Relaxed structures from a DFT study of S on Ti's site in free-standing monolayer TiS3

They can include metastable forms and reference structures, such as a clean host or a free molecule. Learned potentials proposed many of the starting structures, and made any amorphous part.

A slab (S145Ti47, charge +1, net moment 1 μB), relaxed in rev-vdW-DF2:
192
Lattice="20.3789 0 0 0 19.9702 0 0 0 22" pbc="T T F"
S 6.776 1.468 8.036
S 10.191 1.471 8.018
S 13.606 1.469 8.036
S -0.002 3.517 8.014
S 6.79 3.523 8.045
S 10.188 3.527 8.035
S 13.586 3.524 8.047
S 3.409 16.44 8.032
S 6.791 16.43 8.038
S 10.187 16.427 8.03
S 13.582 16.431 8.04
S 16.961 16.44 8.036
S 3.426 18.5 8.034
S 6.795 18.487 8.041
S 10.182 18.484 8.035
S 13.57 18.488 8.044
S 16.939 18.501 8.036
S 20.371 18.505 8.036
S 0.001 1.467 8.119
S 3.364 1.46 8.081
S 17.019 1.458 8.086
S 3.394 3.513 8.069
S 16.981 3.511 8.069
S 0.007 6.456 8.088
S 3.395 6.461 8.067
S 6.793 6.456 8.06
S 10.196 6.456 8.054
S 13.599 6.456 8.059
S 16.998 6.46 8.067
S 0.008 8.511 8.053
S 3.408 8.517 8.065
S 6.801 8.511 8.061
S 10.197 8.511 8.06
S 13.594 8.511 8.062
S 16.986 8.516 8.064
S 0 11.449 8.088
S 6.784 11.44 8.061
S 10.189 11.438 8.055
S 13.594 11.441 8.06
S 3.383 11.455 8.07
S 16.995 11.455 8.071
S 0.002 13.504 8.077
S 3.39 13.51 8.084
S 6.789 13.496 8.059
S 10.191 13.493 8.055
S 13.593 13.497 8.06
S 16.994 13.51 8.083
S 20.374 16.452 8.085
Ti 8.492 2.492 9.527
Ti 11.888 2.492 9.528
Ti 1.752 17.492 9.517
Ti 5.113 17.461 9.547
Ti 8.493 17.457 9.533
Ti 11.875 17.457 9.534
Ti 18.617 17.491 9.518
Ti 1.671 2.521 9.596
Ti 5.093 2.491 9.553
Ti 15.287 2.492 9.555
Ti 18.71 2.521 9.597
Ti 1.706 7.496 9.567
Ti 5.1 7.483 9.562
Ti 8.498 7.48 9.555
Ti 11.896 7.48 9.555
Ti 15.293 7.483 9.562
Ti 18.688 7.495 9.567
Ti 1.696 12.479 9.582
Ti 5.095 12.472 9.564
Ti 8.491 12.467 9.553
Ti 11.889 12.467 9.553
Ti 15.286 12.473 9.564
Ti 18.684 12.479 9.582
Ti 15.256 17.462 9.551
S 8.496 4.985 10.447
S 11.893 4.985 10.447
S 8.488 14.962 10.442
S 11.884 14.962 10.443
S 5.116 19.958 10.442
S 8.503 19.96 10.412
S 11.87 19.96 10.413
S 15.257 19.959 10.446
S 1.711 5.003 10.462
S 5.1 4.986 10.457
S 15.289 4.987 10.457
S 18.679 5.001 10.461
S 1.702 9.988 10.471
S 5.097 9.979 10.464
S 8.494 9.975 10.458
S 11.893 9.975 10.458
S 15.291 9.979 10.464
S 18.686 9.988 10.47
S 1.678 14.999 10.49
S 5.089 14.967 10.455
S 15.283 14.968 10.456
S 18.694 14.999 10.491
S 1.75 19.934 10.464
S 18.622 19.935 10.468
S 3.409 2.491 11.344
S 6.804 2.486 11.313
S 10.187 2.485 11.304
S 13.57 2.487 11.314
S 16.967 2.491 11.345
S 0 2.572 11.324
S 0.006 7.492 11.344
S 3.403 7.484 11.342
S 6.801 7.481 11.334
S 10.196 7.478 11.331
S 13.591 7.481 11.334
S 16.989 7.484 11.341
S 3.399 12.483 11.348
S 6.796 12.474 11.335
S 10.19 12.469 11.329
S 13.586 12.474 11.335
S 16.982 12.483 11.348
S 20.374 17.427 11.265
S 3.409 17.464 11.332
S 6.799 17.456 11.319
S 10.184 17.453 11.312
S 13.57 17.456 11.322
S 16.962 17.464 11.335
S 0.001 12.475 11.365
S 20.371 19.506 12.035
Ti 0.006 4.993 12.236
Ti 3.399 4.978 12.243
Ti 6.798 4.977 12.227
Ti 10.195 4.974 12.222
Ti 13.591 4.977 12.228
Ti 16.991 4.978 12.243
Ti 3.403 9.977 12.244
Ti 6.799 9.975 12.237
Ti 10.195 9.973 12.233
Ti 13.59 9.976 12.237
Ti 16.986 9.977 12.244
Ti 3.406 14.978 12.243
Ti 6.799 14.97 12.226
Ti 10.187 14.966 12.221
Ti 13.574 14.969 12.227
Ti 16.967 14.978 12.245
Ti 6.819 19.94 12.197
Ti 10.183 19.939 12.193
Ti 13.547 19.94 12.199
Ti 3.463 0.015 12.278
Ti 16.904 0.018 12.284
Ti 0.005 9.974 12.251
Ti -0.002 14.919 12.297
S 1.677 18.977 13.642
S 18.694 18.983 13.645
S 5.269 1.034 13.713
S 8.531 1.01 13.682
S 11.836 1.012 13.681
S 15.099 1.038 13.712
S 1.685 3.921 13.706
S 8.495 3.948 13.727
S 11.896 3.949 13.728
S 18.705 3.922 13.709
S 5.091 3.96 13.747
S 15.3 3.962 13.748
S 5.115 6.015 13.72
S 8.501 6.003 13.72
S 11.886 6.004 13.719
S 15.274 6.017 13.719
S 1.704 8.933 13.73
S 8.496 8.945 13.732
S 11.891 8.946 13.733
S 18.683 8.937 13.735
S 5.1 8.955 13.746
S 15.287 8.956 13.746
S 5.106 11.011 13.731
S 8.5 11.001 13.734
S 11.891 11.002 13.733
S 15.285 11.012 13.73
S 8.489 13.94 13.722
S 11.878 13.941 13.724
S 5.1 13.959 13.745
S 15.268 13.96 13.747
S 5.11 16.015 13.717
S 8.497 15.996 13.723
S 11.881 15.997 13.722
S 15.268 16.016 13.717
S 8.491 18.928 13.719
S 11.873 18.929 13.722
S 1.718 5.981 13.763
S 18.671 5.983 13.758
S 1.708 10.988 13.761
S 18.683 10.992 13.756
S 1.718 13.929 13.755
S 18.651 13.932 13.759
S 1.704 15.986 13.777
S 18.673 15.989 13.774
S 5.106 18.96 13.787
S 15.26 18.964 13.792
S 2.059 0.968 13.986
S 18.312 0.975 13.986

A slab (S145Ti47), relaxed in rev-vdW-DF2:
192
Lattice="20.3789 0 0 0 19.9702 0 0 0 22" pbc="T T F"
S -0.001 1.444 8.037
S 3.429 1.45 8.036
S 16.949 1.45 8.038
S 6.8 1.464 8.04
S 10.189 1.468 8.031
S 13.578 1.465 8.04
S 3.413 3.512 8.034
S 6.795 3.522 8.035
S 10.19 3.526 8.026
S 13.585 3.523 8.036
S 16.967 3.511 8.034
S 0 11.442 8.046
S 10.189 13.496 8.05
S -0.001 16.432 7.997
S 6.794 16.428 8.041
S 10.19 16.424 8.033
S 13.585 16.429 8.041
S 6.774 18.484 8.032
S 10.19 18.481 8.015
S 13.606 18.485 8.032
S 0 3.498 8.085
S -0.001 6.447 8.077
S 3.386 6.44 8.083
S 16.992 6.44 8.083
S 6.786 6.455 8.056
S 10.189 6.457 8.052
S 13.592 6.455 8.056
S 0 8.504 8.086
S 3.383 8.497 8.067
S 6.784 8.512 8.057
S 10.189 8.514 8.05
S 13.595 8.512 8.057
S 16.996 8.497 8.067
S 3.401 11.433 8.061
S 6.793 11.44 8.057
S 10.19 11.439 8.055
S 13.586 11.44 8.056
S 16.978 11.433 8.062
S 0.001 13.498 8.081
S 3.39 13.49 8.058
S 6.787 13.496 8.055
S 13.592 13.496 8.055
S 16.99 13.49 8.057
S 3.403 16.434 8.062
S 16.976 16.434 8.064
S 0.001 18.483 8.114
S 3.36 18.489 8.07
S 17.021 18.489 8.069
Ti 1.755 2.456 9.521
Ti 5.117 2.49 9.548
Ti 8.498 2.495 9.531
Ti 11.881 2.495 9.531
Ti 15.262 2.491 9.549
Ti 18.624 2.457 9.522
Ti 5.091 17.459 9.55
Ti 8.492 17.459 9.527
Ti 11.888 17.459 9.527
Ti 15.288 17.46 9.55
Ti 1.695 7.475 9.582
Ti 5.093 7.479 9.563
Ti 8.49 7.485 9.551
Ti 11.888 7.485 9.551
Ti 15.285 7.479 9.563
Ti 18.684 7.475 9.582
Ti 1.699 12.459 9.563
Ti 5.093 12.469 9.559
Ti 8.491 12.471 9.553
Ti 11.889 12.471 9.553
Ti 15.286 12.469 9.559
Ti 18.68 12.459 9.562
Ti 1.672 17.422 9.587
Ti 18.708 17.423 9.588
S 5.091 4.985 10.449
S 8.491 4.991 10.435
S 11.888 4.991 10.436
S 15.287 4.986 10.45
S 1.707 14.948 10.447
S 18.672 14.948 10.447
S 5.096 14.965 10.448
S 8.491 14.966 10.44
S 11.888 14.966 10.44
S 15.284 14.966 10.448
S 5.121 19.966 10.437
S 8.507 19.964 10.406
S 11.872 19.965 10.406
S 15.258 19.966 10.437
S 1.76 0.019 10.458
S 18.619 0.02 10.459
S 1.678 4.951 10.489
S 18.7 4.952 10.489
S 1.696 9.966 10.465
S 5.092 9.972 10.457
S 8.49 9.975 10.45
S 11.889 9.975 10.45
S 15.287 9.973 10.457
S 18.682 9.967 10.465
S 0.001 2.517 11.272
S 3.413 2.486 11.335
S 6.803 2.495 11.319
S 10.189 2.499 11.311
S 13.576 2.496 11.32
S 16.966 2.487 11.336
S 3.396 7.469 11.347
S 6.794 7.478 11.334
S 10.189 7.482 11.328
S 13.584 7.478 11.334
S 16.982 7.47 11.347
S 0 12.462 11.34
S 3.396 12.467 11.339
S 6.794 12.47 11.332
S 10.19 12.472 11.329
S 13.585 12.47 11.332
S 16.983 12.468 11.339
S 0.001 17.379 11.311
S 3.411 17.46 11.339
S 6.806 17.461 11.311
S 10.19 17.463 11.303
S 13.574 17.462 11.311
S 16.969 17.461 11.339
S 0 7.48 11.365
S 20.376 0.446 12.034
Ti 6.825 0.01 12.189
Ti 10.189 0.012 12.185
Ti 13.554 0.01 12.19
Ti 3.409 4.973 12.24
Ti 6.802 4.982 12.22
Ti 10.189 4.986 12.214
Ti 13.576 4.982 12.221
Ti 16.969 4.974 12.24
Ti 0 9.984 12.246
Ti 3.398 9.978 12.238
Ti 6.794 9.977 12.231
Ti 10.189 9.978 12.227
Ti 13.585 9.977 12.231
Ti 16.981 9.979 12.238
Ti 0 14.969 12.222
Ti 3.392 14.976 12.233
Ti 6.791 14.974 12.221
Ti 10.19 14.975 12.216
Ti 13.588 14.974 12.221
Ti 16.987 14.977 12.233
Ti 0 5.042 12.294
Ti 3.467 19.931 12.276
Ti 16.912 19.932 12.277
S 1.682 0.974 13.637
S 18.696 0.975 13.637
S 8.498 1.022 13.716
S 11.881 1.022 13.716
S 5.11 3.935 13.713
S 15.268 3.936 13.714
S 8.497 3.953 13.717
S 11.881 3.953 13.717
S 5.106 5.993 13.742
S 8.495 6.01 13.719
S 11.883 6.011 13.719
S 15.271 5.993 13.742
S 5.098 8.941 13.726
S 8.493 8.949 13.729
S 11.886 8.949 13.729
S 15.28 8.941 13.726
S 1.701 11.023 13.729
S 5.098 10.998 13.742
S 8.493 11.006 13.728
S 11.886 11.006 13.728
S 15.281 10.998 13.743
S 18.678 11.023 13.729
S 5.107 13.936 13.713
S 8.497 13.946 13.716
S 11.883 13.946 13.716
S 15.272 13.936 13.713
S 1.681 16.04 13.695
S 5.084 15.992 13.741
S 8.489 16.003 13.722
S 11.891 16.003 13.722
S 15.295 15.993 13.741
S 18.698 16.041 13.694
S 5.275 18.913 13.706
S 8.538 18.938 13.673
S 11.841 18.939 13.674
S 15.103 18.913 13.707
S 5.113 0.988 13.783
S 15.266 0.988 13.784
S 1.702 3.969 13.775
S 18.676 3.969 13.775
S 1.726 6.027 13.754
S 18.653 6.028 13.755
S 1.701 8.967 13.755
S 18.678 8.967 13.755
S 1.71 13.977 13.751
S 18.669 13.978 13.752
S 2.067 18.984 14.001
S 18.31 18.985 14.003

A slab (S145Ti47, charge -1, net moment 1 μB), relaxed in r2SCAN+rVV10:
192
Lattice="20.407 0 0 0 20.027 0 0 0 22" pbc="T T F"
S 0 1.458 8.03
S 3.433 1.466 8.04
S 6.809 1.481 8.045
S 10.204 1.484 8.037
S 13.598 1.481 8.045
S 16.974 1.466 8.04
S 3.411 3.505 8.044
S 6.8 3.517 8.044
S 10.203 3.52 8.034
S 13.607 3.516 8.044
S 16.995 3.505 8.044
S 0 16.478 8.006
S 6.803 16.486 8.048
S 10.204 16.482 8.04
S 13.604 16.486 8.049
S 6.784 18.522 8.042
S 10.204 18.518 8.025
S 13.623 18.522 8.042
S 0 3.491 8.096
S 0 6.471 8.09
S 3.388 6.468 8.088
S 6.795 6.482 8.06
S 10.204 6.484 8.057
S 13.612 6.482 8.06
S 17.019 6.468 8.088
S 0 8.506 8.084
S 3.389 8.503 8.072
S 6.794 8.517 8.064
S 10.204 8.519 8.057
S 13.613 8.517 8.064
S 17.018 8.503 8.072
S 0 11.476 8.058
S 3.406 11.473 8.065
S 6.803 11.481 8.061
S 10.203 11.48 8.061
S 13.604 11.481 8.061
S 17.001 11.473 8.065
S 0 13.511 8.074
S 3.397 13.509 8.061
S 6.798 13.516 8.06
S 10.204 13.516 8.055
S 13.609 13.516 8.06
S 17.01 13.509 8.06
S 3.41 16.491 8.066
S 16.997 16.491 8.066
S 0 18.509 8.119
S 3.363 18.525 8.08
S 17.044 18.525 8.08
Ti 1.755 2.457 9.53
Ti 8.508 2.5 9.541
Ti 11.899 2.5 9.541
Ti 18.652 2.457 9.53
Ti 8.503 17.506 9.537
Ti 11.904 17.506 9.537
Ti 5.12 2.495 9.56
Ti 15.287 2.495 9.56
Ti 1.697 7.494 9.591
Ti 5.1 7.495 9.572
Ti 8.502 7.5 9.56
Ti 11.905 7.5 9.56
Ti 15.307 7.495 9.572
Ti 18.71 7.494 9.591
Ti 1.702 12.489 9.567
Ti 5.101 12.499 9.566
Ti 8.502 12.501 9.561
Ti 11.905 12.501 9.561
Ti 15.306 12.499 9.566
Ti 18.705 12.489 9.567
Ti 1.672 17.459 9.594
Ti 5.097 17.507 9.56
Ti 15.31 17.507 9.56
Ti 18.735 17.459 9.594
S 8.502 5.001 10.445
S 11.905 5.001 10.445
S 1.711 14.982 10.448
S 8.503 15.004 10.446
S 11.904 15.004 10.446
S 18.696 14.982 10.448
S 5.12 20.018 10.446
S 8.516 20.016 10.415
S 11.891 20.016 10.415
S 15.286 20.018 10.446
S 1.745 0.02 10.466
S 18.662 0.02 10.467
S 1.677 4.96 10.502
S 5.098 4.996 10.459
S 15.309 4.996 10.459
S 18.73 4.959 10.503
S 1.699 9.993 10.47
S 5.099 9.998 10.463
S 8.502 10 10.457
S 11.905 10 10.457
S 15.308 9.998 10.463
S 18.708 9.993 10.47
S 5.102 15.004 10.454
S 15.305 15.004 10.454
S 0 2.497 11.284
S 3.419 2.494 11.334
S 6.813 2.498 11.319
S 10.203 2.501 11.309
S 13.594 2.498 11.319
S 16.988 2.494 11.334
S 3.401 7.49 11.345
S 6.803 7.497 11.332
S 10.203 7.5 11.326
S 13.604 7.497 11.332
S 17.006 7.49 11.345
S 0 12.496 11.333
S 3.402 12.5 11.334
S 6.803 12.502 11.329
S 10.203 12.504 11.326
S 13.604 12.502 11.329
S 17.005 12.5 11.334
S 0 17.418 11.308
S 3.409 17.507 11.335
S 6.814 17.507 11.309
S 10.204 17.509 11.301
S 13.593 17.507 11.309
S 16.998 17.507 11.336
S 0 7.503 11.364
S 0 0.467 12.018
Ti 6.832 0.01 12.187
Ti 10.204 0.011 12.183
Ti 13.575 0.009 12.187
Ti 3.411 4.989 12.239
Ti 6.81 4.993 12.219
Ti 10.204 4.996 12.212
Ti 13.598 4.993 12.219
Ti 16.996 4.989 12.239
Ti 0 10.014 12.241
Ti 3.403 10.005 12.233
Ti 6.803 10 12.225
Ti 10.203 10.001 12.222
Ti 13.604 10 12.226
Ti 17.004 10.005 12.233
Ti 0 15.012 12.209
Ti 3.397 15.016 12.226
Ti 6.801 15.012 12.215
Ti 10.204 15.013 12.21
Ti 13.606 15.012 12.215
Ti 17.01 15.016 12.226
Ti 0 5.077 12.3
Ti 3.461 19.992 12.273
Ti 16.946 19.992 12.273
S 1.676 0.976 13.625
S 18.731 0.977 13.625
S 8.507 1.01 13.714
S 11.9 1.01 13.714
S 5.112 3.962 13.719
S 8.507 3.976 13.719
S 11.9 3.975 13.719
S 15.295 3.961 13.719
S 5.117 5.997 13.742
S 8.508 6.011 13.72
S 11.899 6.011 13.72
S 15.29 5.997 13.743
S 1.702 9.006 13.75
S 5.104 8.978 13.724
S 8.504 8.984 13.727
S 11.903 8.984 13.727
S 15.303 8.978 13.724
S 1.704 11.041 13.728
S 5.106 11.014 13.739
S 8.505 11.019 13.726
S 11.902 11.019 13.726
S 15.301 11.014 13.74
S 18.703 11.041 13.728
S 1.709 14.027 13.742
S 5.112 13.987 13.71
S 8.507 13.995 13.713
S 11.9 13.995 13.713
S 15.295 13.987 13.709
S 18.697 14.027 13.742
S 5.092 16.022 13.735
S 8.501 16.031 13.718
S 11.906 16.031 13.718
S 15.315 16.022 13.736
S 1.685 16.068 13.69
S 18.722 16.068 13.69
S 5.274 18.981 13.701
S 8.547 19.004 13.672
S 11.86 19.004 13.672
S 15.134 18.981 13.701
S 5.112 0.978 13.776
S 15.295 0.978 13.777
S 1.699 4.002 13.779
S 18.709 4.003 13.78
S 1.735 6.039 13.764
S 18.673 6.04 13.763
S 18.705 9.006 13.75
S 2.055 19.063 13.994
S 18.353 19.063 13.994

A slab (S145Ti47, charge -1, net moment 1 μB), relaxed in rev-vdW-DF2:
192
Lattice="20.3789 0 0 0 19.9702 0 0 0 22" pbc="T T F"
S 20.354 16.433 7.578
S 16.997 18.495 7.632
S 6.744 1.446 7.708
S 10.173 1.458 7.672
S 13.597 1.469 7.666
S 17.016 1.473 7.712
S 3.376 3.478 7.714
S 6.761 3.503 7.715
S 10.162 3.515 7.683
S 13.562 3.526 7.676
S 16.956 3.532 7.681
S 20.357 3.532 7.666
S 3.395 6.43 7.708
S 6.79 6.439 7.688
S 10.19 6.445 7.683
S 0.004 6.452 7.7
S 13.589 6.454 7.678
S 16.987 6.458 7.679
S 0.002 8.51 7.673
S 3.403 8.488 7.673
S 6.789 8.497 7.692
S 10.18 8.503 7.684
S 13.577 8.512 7.68
S 16.974 8.518 7.676
S 0.005 11.438 7.654
S 3.414 11.415 7.682
S 6.803 11.436 7.676
S 10.194 11.435 7.681
S 13.586 11.443 7.671
S 16.98 11.437 7.668
S 0.016 13.496 7.685
S 3.409 13.473 7.665
S 6.799 13.494 7.686
S 10.193 13.493 7.675
S 13.592 13.501 7.671
S 16.994 13.497 7.663
S 3.427 16.405 7.676
S 6.79 16.437 7.681
S 10.181 16.427 7.675
S 13.567 16.438 7.661
S 16.944 16.433 7.651
S 0.041 18.488 7.685
S 3.427 18.465 7.666
S 6.799 18.494 7.707
S 10.197 18.485 7.664
S 13.597 18.495 7.66
S 3.335 1.423 7.783
S 20.375 1.477 7.776
Ti 1.703 17.373 9.142
Ti 18.662 17.479 9.132
Ti 5.058 2.471 9.236
Ti 8.472 2.475 9.188
Ti 11.881 2.486 9.171
Ti 15.285 2.496 9.178
Ti 18.672 2.515 9.22
Ti 1.7 7.487 9.19
Ti 5.092 7.469 9.195
Ti 8.488 7.469 9.189
Ti 11.887 7.478 9.182
Ti 15.284 7.486 9.18
Ti 18.676 7.494 9.182
Ti 1.71 12.449 9.169
Ti 5.103 12.459 9.183
Ti 8.498 12.465 9.183
Ti 11.894 12.471 9.177
Ti 15.29 12.474 9.169
Ti 18.685 12.464 9.166
Ti 5.101 17.452 9.204
Ti 8.499 17.457 9.18
Ti 11.891 17.465 9.167
Ti 15.286 17.474 9.16
Ti 1.63 2.562 9.274
S 1.725 14.918 10.048
S 18.681 14.956 10.042
S 1.704 5.015 10.097
S 5.084 4.977 10.102
S 8.482 4.977 10.083
S 11.881 4.986 10.073
S 15.277 4.996 10.075
S 18.664 5.023 10.079
S 1.704 9.971 10.074
S 5.1 9.969 10.08
S 8.493 9.968 10.079
S 11.889 9.976 10.074
S 15.284 9.982 10.07
S 18.682 9.983 10.07
S 5.107 14.952 10.079
S 8.498 14.958 10.075
S 11.891 14.965 10.066
S 15.286 14.97 10.054
S 1.773 19.942 10.061
S 5.078 19.937 10.141
S 8.503 19.952 10.069
S 11.872 19.961 10.054
S 15.244 19.966 10.056
S 18.603 19.959 10.075
S 0.003 17.298 10.847
S 13.579 2.496 10.947
S 0.005 12.463 10.944
S 13.593 12.474 10.948
S 16.988 12.477 10.943
S 10.202 17.457 10.949
S 13.595 17.46 10.938
S 16.992 17.462 10.93
S 3.385 2.483 11.02
S 6.793 2.48 10.977
S 10.189 2.489 10.951
S 16.965 2.509 10.97
S 20.357 2.606 10.999
S 3.397 7.486 10.971
S 6.793 7.472 10.968
S 10.189 7.477 10.96
S 13.584 7.485 10.956
S 16.977 7.497 10.959
S 20.374 7.505 10.96
S 3.402 12.46 10.955
S 6.8 12.46 10.959
S 10.197 12.468 10.955
S 3.39 17.416 10.974
S 6.81 17.443 10.961
Ti 17.029 -0.001 11.812
Ti 13.585 4.983 11.848
Ti 13.589 9.98 11.848
Ti 16.984 9.987 11.846
Ti 0.013 14.942 11.826
Ti 10.198 14.969 11.847
Ti 13.598 14.977 11.836
Ti 16.993 14.98 11.825
Ti 6.809 19.954 11.841
Ti 10.207 19.966 11.836
Ti 13.601 19.966 11.816
Ti 3.387 4.984 11.886
Ti 6.787 4.971 11.867
Ti 10.188 4.976 11.851
Ti 16.979 4.998 11.858
Ti 20.369 5.02 11.86
Ti 0.001 9.985 11.85
Ti 3.398 9.975 11.856
Ti 6.796 9.968 11.856
Ti 10.193 9.972 11.852
Ti 3.397 14.956 11.856
Ti 6.799 14.959 11.855
S 0.848 19.46 11.874
Ti 3.373 19.822 12.015
S 11.881 1.016 13.346
S 18.689 3.967 13.341
S 5.099 8.932 13.345
S 15.29 8.956 13.348
S 1.7 11.034 13.328
S 15.283 11.014 13.349
S 18.681 11.023 13.344
S 5.109 13.913 13.34
S 11.905 13.942 13.341
S 15.295 13.952 13.333
S 11.896 16 13.346
S 15.302 16.01 13.33
S 18.709 16.027 13.29
S 1.698 16.054 13.299
S 8.562 18.927 13.341
S 11.917 18.934 13.333
S 5.095 0.945 13.429
S 1.705 0.98 13.384
S 8.49 1.009 13.357
S 15.229 1.01 13.376
S 5.097 3.932 13.358
S 8.497 3.947 13.361
S 1.684 3.988 13.399
S 11.892 3.951 13.351
S 15.288 3.958 13.35
S 1.695 6.049 13.359
S 5.097 5.991 13.393
S 8.491 6.004 13.358
S 11.878 6.009 13.351
S 15.262 6.016 13.358
S 18.652 6.027 13.377
S 8.499 8.942 13.357
S 11.896 8.948 13.351
S 1.697 8.976 13.379
S 18.681 8.964 13.352
S 5.097 10.989 13.37
S 8.494 11 13.355
S 11.888 11.006 13.352
S 8.51 13.934 13.351
S 1.702 13.991 13.388
S 18.676 13.969 13.35
S 5.086 15.971 13.373
S 8.492 15.992 13.354
S 5.278 18.876 13.377
S 15.267 18.94 13.358
S 18.391 1.012 13.57
S 18.468 18.989 13.555
S 2.283 19.317 14.422

A slab (S145Ti47, charge -2), relaxed in r2SCAN+rVV10:
192
Lattice="20.407 0 0 0 20.027 0 0 0 22" pbc="T T F"
S 0 1.458 8.023
S 3.433 1.464 8.033
S 6.809 1.477 8.04
S 10.204 1.481 8.032
S 13.598 1.478 8.04
S 16.975 1.464 8.033
S 3.411 3.504 8.039
S 6.799 3.514 8.039
S 10.204 3.517 8.028
S 13.608 3.514 8.039
S 16.996 3.504 8.039
S 10.203 13.512 8.049
S 0 16.476 8.003
S 6.802 16.483 8.043
S 10.204 16.478 8.034
S 13.606 16.483 8.044
S 6.784 18.52 8.038
S 10.203 18.514 8.019
S 13.623 18.52 8.038
S 0 3.491 8.092
S 0 6.469 8.084
S 3.387 6.464 8.082
S 6.794 6.479 8.054
S 10.204 6.48 8.051
S 13.613 6.479 8.055
S 17.02 6.465 8.082
S 0 8.505 8.08
S 3.39 8.5 8.066
S 6.795 8.515 8.058
S 10.203 8.516 8.051
S 13.612 8.515 8.058
S 17.017 8.501 8.066
S 0 11.473 8.052
S 3.406 11.469 8.06
S 6.802 11.477 8.055
S 10.204 11.476 8.055
S 13.605 11.477 8.055
S 17.001 11.47 8.06
S 0 13.509 8.069
S 3.397 13.506 8.055
S 6.798 13.513 8.055
S 13.608 13.513 8.054
S 17.009 13.506 8.055
S 3.408 16.488 8.063
S 16.999 16.488 8.063
S 0 18.508 8.119
S 3.364 18.523 8.079
S 17.043 18.523 8.079
Ti 1.755 2.456 9.528
Ti 8.508 2.498 9.539
Ti 11.899 2.498 9.539
Ti 18.652 2.457 9.528
Ti 8.504 17.502 9.535
Ti 11.903 17.502 9.535
Ti 5.12 2.493 9.558
Ti 15.288 2.493 9.558
Ti 1.697 7.492 9.588
Ti 5.099 7.492 9.569
Ti 8.502 7.497 9.557
Ti 11.905 7.497 9.557
Ti 15.307 7.492 9.569
Ti 18.71 7.492 9.588
Ti 1.703 12.486 9.564
Ti 5.101 12.495 9.564
Ti 8.503 12.497 9.558
Ti 11.904 12.497 9.558
Ti 15.305 12.495 9.564
Ti 18.704 12.486 9.564
Ti 1.672 17.455 9.595
Ti 5.098 17.504 9.559
Ti 15.309 17.504 9.559
Ti 18.735 17.455 9.595
S 8.502 4.998 10.442
S 11.905 4.998 10.442
S 1.71 14.978 10.446
S 8.503 15.001 10.443
S 11.904 15.001 10.443
S 18.696 14.978 10.446
S 5.118 20.015 10.444
S 8.515 20.012 10.411
S 11.892 20.012 10.412
S 15.289 20.015 10.444
S 1.742 0.017 10.466
S 18.666 0.017 10.466
S 1.678 4.956 10.5
S 5.098 4.993 10.456
S 15.309 4.993 10.457
S 18.729 4.956 10.5
S 1.699 9.99 10.467
S 5.099 9.995 10.46
S 8.502 9.997 10.454
S 11.905 9.997 10.454
S 15.308 9.995 10.46
S 18.708 9.99 10.467
S 5.102 15.002 10.451
S 15.305 15.002 10.451
S 0 2.497 11.28
S 3.42 2.491 11.332
S 6.813 2.494 11.316
S 10.204 2.497 11.305
S 13.594 2.494 11.316
S 16.988 2.491 11.332
S 3.401 7.488 11.342
S 6.803 7.494 11.329
S 10.204 7.497 11.323
S 13.604 7.494 11.329
S 17.006 7.488 11.342
S 0 12.493 11.33
S 3.402 12.498 11.331
S 6.804 12.5 11.325
S 10.204 12.501 11.323
S 13.603 12.5 11.325
S 17.005 12.498 11.331
S 0 17.415 11.308
S 3.41 17.505 11.334
S 6.815 17.505 11.306
S 10.204 17.506 11.298
S 13.593 17.505 11.306
S 16.997 17.505 11.334
S 0 7.501 11.361
S 0.001 0.463 12.009
Ti 6.834 0.007 12.183
Ti 10.204 0.008 12.179
Ti 13.573 0.007 12.183
Ti 3.411 4.988 12.236
Ti 6.809 4.991 12.215
Ti 10.204 4.993 12.208
Ti 13.598 4.991 12.215
Ti 16.996 4.988 12.236
Ti 0 10.011 12.237
Ti 3.403 10.002 12.229
Ti 6.803 9.997 12.222
Ti 10.203 9.997 12.218
Ti 13.603 9.997 12.222
Ti 17.004 10.002 12.229
Ti 0 15.009 12.206
Ti 3.398 15.012 12.222
Ti 6.802 15.008 12.211
Ti 10.204 15.009 12.206
Ti 13.605 15.008 12.211
Ti 17.009 15.012 12.222
Ti 0 5.077 12.297
Ti 3.461 19.99 12.272
Ti 16.946 19.99 12.271
S 1.68 0.977 13.625
S 18.727 0.979 13.622
S 8.508 1.009 13.711
S 11.899 1.009 13.711
S 5.111 3.958 13.717
S 8.507 3.973 13.719
S 11.9 3.973 13.719
S 15.296 3.958 13.717
S 5.119 5.994 13.743
S 8.509 6.009 13.718
S 11.898 6.009 13.718
S 15.288 5.994 13.744
S 5.103 8.973 13.722
S 8.503 8.98 13.727
S 11.903 8.98 13.727
S 15.304 8.974 13.722
S 1.704 11.04 13.726
S 5.106 11.01 13.74
S 8.505 11.017 13.725
S 11.902 11.017 13.725
S 15.301 11.01 13.741
S 18.703 11.04 13.726
S 1.709 14.024 13.743
S 5.111 13.981 13.707
S 8.507 13.992 13.712
S 11.9 13.992 13.712
S 15.295 13.981 13.707
S 18.698 14.024 13.743
S 5.094 16.018 13.737
S 8.502 16.028 13.717
S 11.906 16.028 13.717
S 15.314 16.018 13.737
S 1.687 16.066 13.688
S 18.72 16.066 13.688
S 5.273 18.976 13.696
S 8.547 19.001 13.671
S 11.86 19.001 13.671
S 15.134 18.976 13.696
S 5.113 0.975 13.777
S 15.294 0.975 13.777
S 1.698 4.002 13.781
S 18.709 4.003 13.781
S 1.736 6.04 13.762
S 18.672 6.041 13.762
S 1.702 9.004 13.75
S 18.705 9.004 13.751
S 2.052 19.061 13.997
S 18.358 19.062 13.995
